Relaxed structures: P4/nmm SrHBr(001) on P-3m1 CaO2H2(0001)

3 cells of SrHBr(001) on 5 of CaO2H2(0001), with [110] along [1-100]; the film is strained by +3.9% and −0.1% in the plane and −2.1% along its normal. The learned potential PET-MAD placed the film on the substrate, for up to three pairs of terminations. DFT then relaxed up to 6 Å on each side of the interface, with the rest of the substrate held and the rest of the film rigid, and the same atoms of each slab alone.

The interface (18 Br, 20 Ca, 58 H, 40 O and 18 Sr atoms), relaxed in r2SCAN+rVV10:
154
Lattice="0 6.1879 0 -8.9315 -3.094 0 0 0 53.76" pbc="T T F"
H -7.137 -2.073 6.857
H -8.923 1.021 6.857
H -5.351 1.021 6.857
H -1.778 1.021 6.857
H -3.564 4.114 6.857
O -7.141 -2.071 7.815
O -8.928 1.023 7.815
O -5.355 1.023 7.815
O -1.782 1.023 7.815
O -3.569 4.117 7.815
Ca -7.14 -0.009 8.948
Ca -3.567 -0.009 8.948
Ca -8.926 3.085 8.948
Ca -5.354 3.085 8.948
Ca -1.781 3.085 8.948
O -8.926 -1.039 10.099
O -5.354 -1.039 10.099
O -7.14 2.055 10.099
O -3.567 2.055 10.099
O -1.781 5.149 10.099
H -5.359 -1.042 11.06
H -7.145 2.052 11.06
H -3.573 2.052 11.06
H 0 2.052 11.06
H -1.786 5.146 11.06
H -7.147 -2.063 11.64
H -5.361 1.031 11.64
H -1.788 1.031 11.64
H -3.575 4.125 11.64
H -0.002 4.125 11.64
O -7.145 -2.063 12.601
O -5.359 1.031 12.601
O -1.786 1.031 12.601
O -3.573 4.125 12.601
O 0 4.125 12.601
Ca -7.145 0 13.75
Ca -3.573 0 13.75
Ca 0 0 13.75
Ca -5.359 3.094 13.75
Ca -1.786 3.094 13.75
O -5.359 -1.031 14.899
O -7.145 2.063 14.899
O -3.573 2.063 14.899
O 0 2.063 14.899
O -1.786 5.157 14.899
H -5.359 -1.031 15.866
H -7.145 2.063 15.866
H -3.573 2.063 15.866
H 0 2.063 15.866
H -1.786 5.157 15.866
H -7.145 -2.063 16.363
H -5.359 1.031 16.363
H -1.786 1.031 16.363
H -3.573 4.125 16.363
H 0 4.125 16.363
O -7.145 -2.063 17.331
O -5.359 1.031 17.331
O -1.786 1.031 17.331
O -3.573 4.125 17.331
O 0 4.125 17.331
Ca -7.145 0 18.48
Ca -3.573 0 18.48
Ca 0 0 18.48
Ca -5.359 3.094 18.48
Ca -1.786 3.094 18.48
O -5.359 -1.031 19.629
O -7.145 2.063 19.629
O -3.573 2.063 19.629
O 0 2.063 19.629
O -1.786 5.157 19.629
H -5.362 -1.025 20.592
H -3.567 2.049 20.592
H -7.144 2.075 20.592
H -0.001 2.072 20.592
H -1.794 5.143 20.592
H -7.15 -2.046 21.18
H -8.914 1.047 21.17
H -5.379 1.044 21.169
H -1.766 1.013 21.162
H -3.596 4.108 21.161
O -7.148 -2.055 22.144
O -8.928 1.038 22.133
O -5.368 1.038 22.133
O -1.783 1.028 22.125
O -3.581 4.122 22.125
Ca -7.148 0.006 23.294
Ca -3.576 0.001 23.262
Ca -0.003 0.002 23.291
Ca -5.361 3.096 23.289
Ca -1.788 3.095 23.262
O -5.358 -1.032 24.415
O -7.147 2.048 24.425
O -3.566 2.077 24.406
O -0.006 2.062 24.415
O -1.798 5.171 24.406
H -3.552 1.905 25.35
H -1.821 4.998 25.35
H -5.332 -0.949 25.37
H -0.04 2.146 25.37
H -7.149 2.26 25.361
Br -4.182 0.479 27.619
Br -7.16 3.608 27.631
Br -1.208 3.572 27.619
Sr -7.16 0.493 28.83
Sr -1.207 0.489 28.83
Sr -4.183 3.583 28.831
H -8.651 -1.055 30.141
H -5.67 -1.055 30.141
H -8.65 2.036 30.138
H -5.671 2.037 30.138
H -2.696 2.034 30.139
H -2.694 5.128 30.139
Sr -4.183 0.489 31.459
Sr -7.161 3.585 31.456
Sr -1.206 3.583 31.459
Br -7.161 0.49 32.586
Br -1.206 0.49 32.586
Br -4.183 3.584 32.586
Br -4.181 0.49 34.754
Br -7.158 3.584 34.754
Br -1.204 3.584 34.754
Sr -7.159 0.489 35.885
Sr -1.205 0.489 35.885
Sr -4.182 3.583 35.885
H -8.648 -1.058 37.216
H -5.675 -1.058 37.218
H -8.652 2.035 37.218
H -5.671 2.036 37.216
H -2.697 2.035 37.218
H -2.694 5.13 37.216
Sr -4.183 0.489 38.549
Sr -7.16 3.583 38.549
Sr -1.206 3.583 38.549
Br -7.161 0.49 39.679
Br -1.206 0.49 39.679
Br -4.183 3.584 39.679
Br -4.181 0.49 41.847
Br -7.158 3.584 41.847
Br -1.204 3.584 41.847
Sr -7.165 0.491 42.994
Sr -1.211 0.491 42.994
Sr -4.188 3.585 42.994
H -8.654 -1.056 44.31
H -5.673 -1.056 44.31
H -8.65 2.038 44.31
H -5.677 2.038 44.31
H -2.696 2.038 44.31
H -2.7 5.132 44.31
Sr -4.184 0.491 45.61
Sr -7.161 3.586 45.61
Sr -1.206 3.586 45.61
Br -7.161 0.494 46.853
Br -1.206 0.494 46.853
Br -4.184 3.588 46.853

The strained slab of P4/nmm SrHBr(001) alone (18 Br, 18 H and 18 Sr atoms), relaxed in r2SCAN+rVV10:
54
Lattice="0 6.1879 0 -8.9315 -3.094 0 0 0 33.6" pbc="T T F"
Br -4.181 0.491 7.17
Br -7.161 3.579 7.176
Br -1.207 3.583 7.17
Sr -7.16 0.495 8.41
Sr -1.207 0.493 8.411
Sr -4.18 3.586 8.41
H -8.651 -1.058 9.708
H -5.672 -1.058 9.708
H -8.651 2.036 9.71
H -5.672 2.034 9.709
H -2.695 2.036 9.71
H -2.696 5.129 9.709
Sr -4.182 0.488 11.019
Sr -7.159 3.584 11.015
Sr -1.205 3.582 11.021
Br -7.159 0.485 12.163
Br -1.205 0.485 12.163
Br -4.182 3.579 12.163
Br -4.18 0.485 14.33
Br -7.157 3.579 14.33
Br -1.203 3.579 14.33
Sr -7.158 0.484 15.461
Sr -1.204 0.484 15.461
Sr -4.181 3.578 15.461
H -8.647 -1.063 16.793
H -5.673 -1.064 16.794
H -8.65 2.03 16.794
H -5.67 2.031 16.793
H -2.696 2.03 16.794
H -2.692 5.124 16.793
Sr -4.182 0.484 18.125
Sr -7.159 3.578 18.125
Sr -1.205 3.578 18.125
Br -7.159 0.485 19.256
Br -1.205 0.485 19.256
Br -4.182 3.579 19.256
Br -4.18 0.485 21.423
Br -7.157 3.579 21.423
Br -1.203 3.579 21.423
Sr -7.164 0.486 22.571
Sr -1.21 0.486 22.571
Sr -4.187 3.58 22.571
H -8.653 -1.061 23.887
H -5.671 -1.061 23.887
H -8.649 2.033 23.887
H -5.676 2.033 23.887
H -2.694 2.033 23.887
H -2.699 5.127 23.887
Sr -4.182 0.486 25.186
Sr -7.159 3.58 25.186
Sr -1.205 3.58 25.186
Br -7.159 0.489 26.429
Br -1.205 0.489 26.429
Br -4.182 3.583 26.429
